Relaxed structures from a DFT study of Ru(EtCp)2 adsorbed on bare Mo(110)

They can include metastable forms and reference structures, such as a clean host or a free molecule. Learned potentials proposed many of the starting structures, and made any amorphous part.

A slab (C14H18Mo64Ru), relaxed in r2SCAN+rVV10 with the first 32 atoms held:
97
Lattice="10.8912 0 0 -3.6304 10.2683 0 0 0 31" pbc="T T F"
Mo 0.908 1.284 5
Mo 3.63 1.284 5
Mo 6.353 1.284 5
Mo 9.076 1.284 5
Mo 0 3.851 5
Mo 2.723 3.851 5
Mo 5.446 3.851 5
Mo 8.168 3.851 5
Mo -0.908 6.418 5
Mo 1.815 6.418 5
Mo 4.538 6.418 5
Mo 7.261 6.418 5
Mo -1.815 8.985 5
Mo 0.908 8.985 5
Mo 3.63 8.985 5
Mo 6.353 8.985 5
Mo 0 0 7.223
Mo 2.723 0 7.223
Mo 5.446 0 7.223
Mo 8.168 0 7.223
Mo -0.908 2.567 7.223
Mo 1.815 2.567 7.223
Mo 4.538 2.567 7.223
Mo 7.261 2.567 7.223
Mo -1.815 5.134 7.223
Mo 0.908 5.134 7.223
Mo 3.63 5.134 7.223
Mo 6.353 5.134 7.223
Mo -2.723 7.701 7.223
Mo 0 7.701 7.223
Mo 2.723 7.701 7.223
Mo 5.446 7.701 7.223
Mo 0.927 1.273 9.445
Mo 3.647 1.278 9.449
Mo 9.09 1.307 9.434
Mo 0 3.85 9.448
Mo -0.926 6.428 9.445
Mo 1.802 6.394 9.434
Mo 7.245 6.423 9.449
Mo 3.631 8.985 9.398
Mo 6.366 1.274 9.477
Mo 2.743 3.829 9.451
Mo 5.446 3.85 9.472
Mo 8.149 3.872 9.451
Mo 4.526 6.427 9.477
Mo -1.815 8.985 9.459
Mo 0.923 8.973 9.476
Mo 6.338 8.996 9.476
Mo -0.87 2.621 11.506
Mo 0.871 5.08 11.506
Mo 0.015 0.021 11.635
Mo 1.864 2.524 11.575
Mo 4.532 2.561 11.622
Mo 7.285 2.582 11.643
Mo 3.607 5.118 11.642
Mo 6.361 5.139 11.623
Mo 9.028 5.177 11.575
Mo -2.719 7.713 11.583
Mo -0.013 7.68 11.636
Mo 5.417 7.741 11.628
Mo 1.845 10.229 11.629
Mo -0.909 10.256 11.583
Mo 8.209 0.07 11.668
Mo 2.684 7.631 11.668
C 9.465 0.541 13.461
H 10.434 1.126 13.532
C 8.187 1.359 13.542
C 2.71 6.339 13.54
H 0.463 6.571 13.535
C 1.432 7.157 13.463
H 8.324 2.484 13.588
H 2.573 5.213 13.585
Ru 3.634 8.983 13.745
H 5.306 2.598 13.84
H 5.595 5.1 13.831
H 4.596 0.975 14.145
H 6.302 6.726 14.133
C 1.615 8.226 14.478
C 5.654 9.738 14.474
C 5.052 1.85 14.619
C 5.85 5.85 14.609
C 7.402 0.76 14.668
C 3.498 6.936 14.666
H 0.82 8.92 14.716
H 6.45 9.044 14.709
H 6.608 5.389 15.246
H 4.297 2.313 15.259
C 2.676 7.885 15.347
C 4.595 10.078 15.347
C 6.301 1.476 15.401
C 4.601 6.22 15.394
H 6.73 2.392 15.835
H 4.175 5.301 15.826
H 6.004 0.85 16.249
H 4.899 6.844 16.243
H 2.836 8.25 16.353
H 4.438 9.711 16.352

The free adsorbate (C14H18Ru), relaxed in r2SCAN+rVV10:
33
C14H18Ru
Ru 0 0 -0.033
C 0.543 1.846 -1.057
C 0.094 2.164 0.266
C -1.038 3.067 0.644
C -2.196 3.061 -0.345
C 0.984 1.512 1.179
C 1.971 0.803 0.429
C 1.696 1.008 -0.956
H 0.088 2.18 -1.976
H -1.395 2.779 1.636
H -0.653 4.09 0.744
H -1.883 3.422 -1.327
H -3.006 3.706 -0.001
H -2.585 2.049 -0.471
H 0.917 1.561 2.256
H 2.784 0.222 0.839
H 2.26 0.606 -1.784
C -0.541 -1.843 -1.064
C -0.094 -2.165 0.258
C 1.037 -3.069 0.634
C 2.197 -3.06 -0.353
C -0.985 -1.517 1.173
C -1.972 -0.804 0.424
C -1.694 -1.005 -0.962
H -0.085 -2.173 -1.984
H 1.393 -2.785 1.628
H 0.652 -4.092 0.73
H 2.586 -2.048 -0.475
H 1.885 -3.417 -1.336
H 3.006 -3.706 -0.01
H -0.92 -1.569 2.249
H -2.785 -0.225 0.834
H -2.258 -0.599 -1.789

A slab (C14H18Mo64Ru), relaxed in rev-vdW-DF2 with the first 32 atoms held:
97
Lattice="10.9054 0 0 -3.6351 10.2817 0 0 0 31.0403" pbc="T T F"
Mo 0.909 1.286 5.006
Mo 3.635 1.286 5.006
Mo 6.361 1.286 5.006
Mo 9.088 1.286 5.006
Mo 0 3.856 5.006
Mo 2.727 3.856 5.006
Mo 5.453 3.856 5.006
Mo 8.179 3.856 5.006
Mo -0.909 6.426 5.006
Mo 1.817 6.426 5.006
Mo 4.544 6.426 5.006
Mo 7.27 6.426 5.006
Mo -1.817 8.997 5.006
Mo 0.909 8.997 5.006
Mo 3.635 8.997 5.006
Mo 6.361 8.997 5.006
Mo 0 0 7.232
Mo 2.727 0 7.232
Mo 5.453 0 7.232
Mo 8.179 0 7.232
Mo -0.909 2.57 7.232
Mo 1.817 2.57 7.232
Mo 4.544 2.57 7.232
Mo 7.27 2.57 7.232
Mo -1.817 5.141 7.232
Mo 0.909 5.141 7.232
Mo 3.635 5.141 7.232
Mo 6.361 5.141 7.232
Mo -2.727 7.711 7.232
Mo 0 7.711 7.232
Mo 2.727 7.711 7.232
Mo 5.453 7.711 7.232
Mo 9.101 1.306 9.443
Mo 1.804 6.405 9.443
Mo 3.636 8.996 9.412
Mo 0.93 1.274 9.456
Mo 3.654 1.278 9.463
Mo 6.377 1.274 9.49
Mo 2.746 3.834 9.461
Mo 0 3.855 9.453
Mo 5.454 3.855 9.484
Mo 8.159 3.876 9.462
Mo -0.929 6.437 9.456
Mo 4.53 6.436 9.489
Mo 7.253 6.431 9.462
Mo -1.817 8.996 9.468
Mo 0.926 8.984 9.488
Mo 6.346 9.008 9.487
Mo -0.871 2.629 11.512
Mo 0.871 5.081 11.512
Mo 0.02 0.014 11.648
Mo 1.868 2.53 11.59
Mo 4.545 2.563 11.629
Mo 6.362 5.145 11.631
Mo 9.039 5.18 11.59
Mo -2.729 7.725 11.601
Mo 5.426 7.747 11.643
Mo 1.847 10.244 11.645
Mo -0.903 10.266 11.602
Mo 8.224 0.076 11.686
Mo 7.289 2.577 11.662
Mo 3.617 5.13 11.659
Mo 2.683 7.633 11.685
Mo -0.017 7.696 11.651
C 9.501 0.52 13.478
C 1.416 7.182 13.481
H 10.478 1.106 13.556
C 8.226 1.353 13.575
H 8.377 2.481 13.629
H 2.533 5.216 13.618
C 2.69 6.345 13.567
H 0.438 6.6 13.563
Ru 3.644 8.988 13.765
H 5.319 2.598 13.919
H 5.604 5.092 13.889
H 4.597 0.991 14.285
H 6.324 6.702 14.265
C 1.611 8.257 14.493
C 5.682 9.72 14.485
C 7.444 0.754 14.709
C 5.09 1.869 14.732
C 5.835 5.819 14.706
C 3.481 6.934 14.699
H 0.817 8.967 14.728
H 6.48 9.013 14.711
H 4.368 2.361 15.402
H 6.561 5.322 15.369
C 2.666 7.904 15.372
C 4.631 10.064 15.372
C 6.367 1.484 15.472
C 4.558 6.192 15.451
H 6.824 2.406 15.888
H 4.102 5.264 15.853
H 6.093 0.865 16.343
H 4.833 6.8 16.33
H 2.823 8.268 16.388
H 4.482 9.694 16.386

A slab (C14H18Mo64Ru), relaxed in vdW-DF2 with the first 32 atoms held:
97
Lattice="11.1831 0 0 -3.7277 10.5435 0 0 0 31.8308" pbc="T T F"
Mo 0.932 1.318 5.134
Mo 3.727 1.318 5.134
Mo 6.523 1.318 5.134
Mo 9.319 1.318 5.134
Mo 0 3.954 5.134
Mo 2.796 3.954 5.134
Mo 5.592 3.954 5.134
Mo 8.387 3.954 5.134
Mo -0.932 6.59 5.134
Mo 1.864 6.59 5.134
Mo 4.66 6.59 5.134
Mo 7.456 6.59 5.134
Mo -1.864 9.226 5.134
Mo 0.932 9.226 5.134
Mo 3.727 9.226 5.134
Mo 6.523 9.226 5.134
Mo 0 0 7.417
Mo 2.796 0 7.417
Mo 5.592 0 7.417
Mo 8.387 0 7.417
Mo -0.932 2.636 7.417
Mo 1.864 2.636 7.417
Mo 4.66 2.636 7.417
Mo 7.456 2.636 7.417
Mo -1.864 5.272 7.417
Mo 0.932 5.272 7.417
Mo 3.727 5.272 7.417
Mo 6.523 5.272 7.417
Mo -2.796 7.907 7.417
Mo 0 7.907 7.417
Mo 2.796 7.907 7.417
Mo 5.592 7.907 7.417
Mo 0.96 1.305 9.694
Mo 3.747 1.308 9.7
Mo 6.551 1.302 9.745
Mo 9.334 1.333 9.692
Mo 2.817 3.936 9.697
Mo 0 3.954 9.69
Mo 5.592 3.954 9.72
Mo 8.366 3.972 9.697
Mo -0.96 6.603 9.695
Mo 1.849 6.575 9.692
Mo 4.632 6.606 9.745
Mo 7.436 6.599 9.7
Mo -1.864 9.226 9.71
Mo 0.956 9.207 9.742
Mo 3.728 9.225 9.681
Mo 6.499 9.243 9.742
Mo -0.894 2.712 11.781
Mo 0.894 5.196 11.781
Mo 0.029 0.008 11.946
Mo 1.92 2.595 11.88
Mo 4.66 2.634 11.892
Mo 7.472 2.632 11.948
Mo 3.712 5.276 11.948
Mo 6.523 5.274 11.892
Mo 9.264 5.312 11.881
Mo -0.029 7.899 11.946
Mo 5.565 7.926 11.936
Mo 8.379 7.918 11.895
Mo -0.923 10.533 11.895
Mo 1.891 10.524 11.936
Mo 8.458 0.101 12.068
Mo 2.725 7.806 12.068
C 9.805 0.473 13.941
C 1.378 7.437 13.942
H 10.799 0.972 14.002
H 0.385 6.938 14.003
C 8.604 1.381 14.118
C 2.579 6.528 14.12
Ru 3.728 9.226 14.143
H 8.785 2.465 14.169
H 2.397 5.444 14.17
H 5.627 2.626 14.557
H 5.56 5.286 14.56
C 1.594 8.546 14.914
C 5.863 9.908 14.913
H 4.901 1.107 15.095
H 6.283 6.804 15.105
H 6.611 9.15 15.098
H 0.847 9.304 15.099
C 7.81 0.801 15.247
C 3.373 7.106 15.249
C 5.465 1.981 15.427
C 5.718 5.929 15.432
C 2.628 8.188 15.816
C 4.828 10.264 15.814
C 6.802 1.578 16.078
H 4.848 2.539 16.138
H 6.333 5.369 16.144
C 4.379 6.329 16.081
H 7.304 2.496 16.423
H 3.877 5.41 16.422
H 2.803 8.621 16.791
H 4.653 9.831 16.79
H 6.587 0.993 16.979
H 4.591 6.911 16.984

The free adsorbate (C14H18Ru), relaxed in rev-vdW-DF2:
33
C14H18Ru
Ru -0.48 -0.617 0.878
C 0.059 -2.396 -0.27
C 1.091 -1.407 -0.435
C 1.59 -0.829 -1.728
C 0.545 -0.774 -2.841
C 1.637 -1.149 0.87
C 0.954 -1.97 1.825
C -0.024 -2.742 1.119
H -0.553 -2.816 -1.063
H 1.988 0.181 -1.537
H 2.451 -1.432 -2.073
H 0.205 -1.781 -3.123
H 0.958 -0.3 -3.743
H -0.338 -0.201 -2.521
H 2.446 -0.455 1.088
H 1.145 -2.003 2.895
H -0.708 -3.464 1.557
C -0.901 1.312 1.811
C -1.065 1.44 0.388
C -0.363 2.408 -0.52
C 1.037 2.809 -0.056
C -2.114 0.535 0.004
C -2.592 -0.139 1.176
C -1.84 0.343 2.295
H -0.189 1.861 2.422
H -0.312 1.976 -1.532
H -0.986 3.318 -0.612
H 1.676 1.923 0.07
H 1.004 3.337 0.909
H 1.514 3.481 -0.783
H -2.49 0.399 -1.008
H -3.386 -0.88 1.209
H -1.96 0.032 3.329

The free adsorbate (C14H18Ru), relaxed in vdW-DF2:
33
C14H18Ru
Ru -0.49 -0.63 0.897
C 0.097 -2.459 -0.276
C 1.133 -1.469 -0.434
C 1.659 -0.892 -1.73
C 0.61 -0.745 -2.851
C 1.679 -1.222 0.876
C 0.992 -2.05 1.826
C 0.012 -2.816 1.112
H -0.505 -2.877 -1.068
H 2.113 0.083 -1.524
H 2.472 -1.534 -2.093
H 0.186 -1.713 -3.128
H 1.065 -0.314 -3.745
H -0.211 -0.097 -2.537
H 2.487 -0.541 1.098
H 1.185 -2.097 2.886
H -0.663 -3.54 1.539
C -0.949 1.362 1.837
C -1.12 1.485 0.411
C -0.434 2.467 -0.513
C 1.012 2.832 -0.119
C -2.177 0.581 0.036
C -2.653 -0.087 1.215
C -1.892 0.398 2.33
H -0.244 1.912 2.439
H -0.444 2.063 -1.53
H -1.031 3.388 -0.547
H 1.645 1.943 -0.089
H 1.049 3.302 0.866
H 1.438 3.535 -0.838
H -2.56 0.447 -0.964
H -3.448 -0.814 1.257
H -2.011 0.099 3.359
